Relaxed point defects in Dy2Ta3Ge4 (Pnma)

Each is one defect in a periodic cell, named by the atoms that it adds and removes. Nearby atoms may have rearranged, and its site needn't be the most stable one. Unless it was free, the lattice is the bulk crystal's, which may come from another functional.

One Ta vacancy (Dy16Ge32Ta23), relaxed in r2SCAN:
71
Lattice="-6.9655 0 7.1341 0 0 14.2683 0 13.4442 28.5365" pbc="T T T"
Ge -1.208 0.559 3.862
Ge -4.687 0.595 6.895
Dy -0.027 1.289 8.372
Dy -3.506 1.278 9.456
Ta -1.146 3.363 10.799
Ge -1.22 0.554 10.994
Ge -3.756 3.362 11.543
Ta -5.832 1.695 11.887
Ta -2.382 1.704 13.052
Ge -0.28 3.352 13.405
Ge -4.706 0.562 13.982
Ta -4.625 3.358 14.159
Ge -2.133 3.367 15.252
Dy -0.035 1.29 15.513
Dy -0.034 5.448 15.503
Dy -3.505 1.281 16.601
Dy -3.512 5.447 16.594
Ge -5.613 3.36 16.856
Ta -1.142 3.355 17.932
Ge -1.227 6.154 18.114
Ge -3.755 3.362 18.694
Ta -5.83 1.689 19.072
Ta -5.86 5.015 19.069
Ta -2.38 1.692 20.193
Ta -2.375 5.023 20.191
Ge -0.278 3.356 20.531
Ge -4.701 6.173 21.131
Ta -4.625 3.38 21.301
Ge -2.26 7.295 21.686
Ge -2.134 3.366 22.396
Dy -0.028 5.44 22.642
Dy -3.503 5.461 23.734
Ta -1.119 8.438 23.754
Ge -5.608 3.373 23.975
Ge -5.755 7.307 24.679
Ge -1.217 6.173 25.252
Ge -1.375 10.084 25.919
Ta -5.853 5.024 26.176
Dy -3.454 8.019 26.183
Ta -2.374 5.014 27.306
Dy -6.93 7.971 27.299
Ge -4.838 10.078 27.554
Ge -4.702 6.159 28.251
Ta -2.329 10.083 28.633
Ge -2.265 7.279 28.79
Ge -6.674 10.071 29.392
Ta -4.59 8.417 29.764
Ta -4.587 11.737 29.759
Ta -1.14 8.411 30.867
Ta -1.145 11.719 30.912
Ge -3.214 10.07 31.252
Ge -5.762 7.282 31.827
Ta -5.817 10.078 32.006
Ge -1.352 10.058 33.104
Dy -3.462 7.983 33.345
Dy -3.445 12.166 33.331
Dy -6.932 8.032 34.44
Dy -6.943 12.14 34.412
Ge -4.813 10.106 34.709
Ta -2.303 10.072 35.765
Ge -2.258 12.882 35.96
Ge -6.655 10.111 36.575
Ta -4.563 8.489 36.903
Ta -1.076 11.75 37.996
Ge -3.288 10.285 38.268
Ge -5.813 12.834 38.904
Ta -5.852 10.09 39.145
Dy -3.473 12.171 40.498
Dy -6.95 12.169 41.579
Ge -2.246 12.888 43.092
Ge -5.734 12.889 46.086
